Relaxed surfaces of Mg2CdO3 (P-3m1)

Miller indices refer to the conventional cell with roughly a = 3.1 Å, c = 7.7 Å. A slab's termination, or an adsorbate's site, needn't be the most stable one. Unless it was free, the lattice is the bulk crystal's, which may come from another functional.

A (10-12) slab (8 Cd, 16 Mg and 24 O atoms), relaxed in r2SCAN with the first 16 atoms held:
48
Lattice="3.0751 0 0 0 9.3573 0 0 0 29.9553" pbc="T T F"
Mg 0 6.481 11.741
O 1.538 5.033 11.817
O 0 0.039 13.759
Mg 1.538 7.948 13.835
Cd 1.538 1.778 13.883
Mg 1.538 4.966 13.93
O 0 6.457 13.883
O 0 3.517 14.007
O 1.538 7.881 15.948
Mg 0 6.432 16.025
Cd 0 0.262 16.072
Mg 0 3.45 16.12
O 1.538 4.941 16.072
O 1.538 2.001 16.197
O 0 6.365 18.138
Mg 1.538 4.916 18.215
O 1.538 4.616 7.161
Cd 0 6.372 7.168
Mg 0 0.154 7.444
O 1.538 1.635 7.37
Mg 0 3.124 7.358
O 1.538 8.069 7.351
O 0 3.082 9.409
O 0 0.116 9.516
Mg 1.538 1.624 9.492
Cd 1.538 4.848 9.47
Mg 1.538 7.972 9.529
O 0 6.553 9.586
Mg 0 0.096 11.649
O 1.538 1.553 11.577
Cd 0 3.306 11.697
O 1.538 7.965 11.69
Mg 1.538 1.944 18.306
O 0 3.433 18.266
Cd 1.538 8.091 18.258
O 0 0.487 18.378
O 1.538 1.924 20.439
Mg 0 3.426 20.426
O 1.538 4.844 20.37
Mg 0 0.416 20.464
Cd 0 6.549 20.486
O 1.538 8.316 20.546
Mg 1.538 1.886 22.512
O 0 0.405 22.585
O 0 3.329 22.604
Mg 1.538 8.273 22.597
Cd 1.538 5.025 22.788
O 0 6.781 22.794

A (10-12) slab (5 Cd, 10 Mg and 15 O atoms), relaxed in r2SCAN+rVV10:
30
Lattice="3.0666 0 0 0 9.3351 0 0 0 23.3645" pbc="T T F"
O 1.533 4.609 7.16
Cd 0 6.363 7.17
Mg 0 0.162 7.439
O 1.533 1.637 7.369
Mg 0 3.121 7.354
O 1.533 8.057 7.351
O 0 3.075 9.406
O 0 0.125 9.513
Mg 1.533 1.622 9.493
Cd 1.533 4.842 9.46
Mg 1.533 7.967 9.522
O 0 6.55 9.576
O 1.533 1.547 11.584
Mg 0 0.1 11.656
Cd 0 3.291 11.682
Mg 0 6.481 11.709
O 1.533 7.958 11.682
O 1.533 5.035 11.78
O 0 0.032 13.789
Mg 1.533 7.95 13.842
Cd 1.533 1.74 13.904
Mg 1.533 4.96 13.872
O 0 6.457 13.851
O 0 3.506 13.959
Mg 0 6.42 15.926
Mg 0 3.461 16.01
O 1.533 4.945 15.996
O 1.533 7.86 16.014
Cd 0 0.218 16.195
O 1.533 1.973 16.204

A (10-12) slab (8 Cd, 16 Mg and 24 O atoms), relaxed in r2SCAN+rVV10 with the first 16 atoms held:
48
Lattice="3.0666 0 0 0 9.3351 0 0 0 29.9164" pbc="T T F"
Mg 0 6.471 11.73
O 1.533 5.027 11.807
O 0 0.044 13.742
Mg 1.533 7.935 13.819
Cd 1.533 1.78 13.866
Mg 1.533 4.96 13.914
O 0 6.447 13.866
O 0 3.515 13.991
O 1.533 7.868 15.926
Mg 0 6.424 16.003
Cd 0 0.269 16.05
Mg 0 3.449 16.098
O 1.533 4.936 16.05
O 1.533 2.004 16.175
O 0 6.357 18.11
Mg 1.533 4.913 18.187
O 1.533 4.607 7.16
Cd 0 6.359 7.172
Mg 0 0.157 7.438
O 1.533 1.634 7.367
Mg 0 3.121 7.353
O 1.533 8.053 7.352
O 0 3.077 9.403
O 0 0.12 9.511
Mg 1.533 1.624 9.486
Cd 1.533 4.839 9.467
Mg 1.533 7.958 9.524
O 0 6.542 9.581
Mg 0 0.101 11.638
O 1.533 1.554 11.567
Cd 0 3.302 11.687
O 1.533 7.951 11.679
O 0 3.433 18.238
Cd 1.533 8.081 18.229
O 0 0.495 18.349
Mg 1.533 1.948 18.278
O 1.533 4.842 20.335
Mg 0 0.425 20.431
O 1.533 1.928 20.406
Mg 0 3.426 20.393
Cd 0 6.545 20.45
O 1.533 8.307 20.513
O 0 0.414 22.55
Mg 1.533 1.891 22.478
O 0 3.331 22.565
Mg 1.533 8.263 22.564
Cd 1.533 5.025 22.744
O 0 6.777 22.756
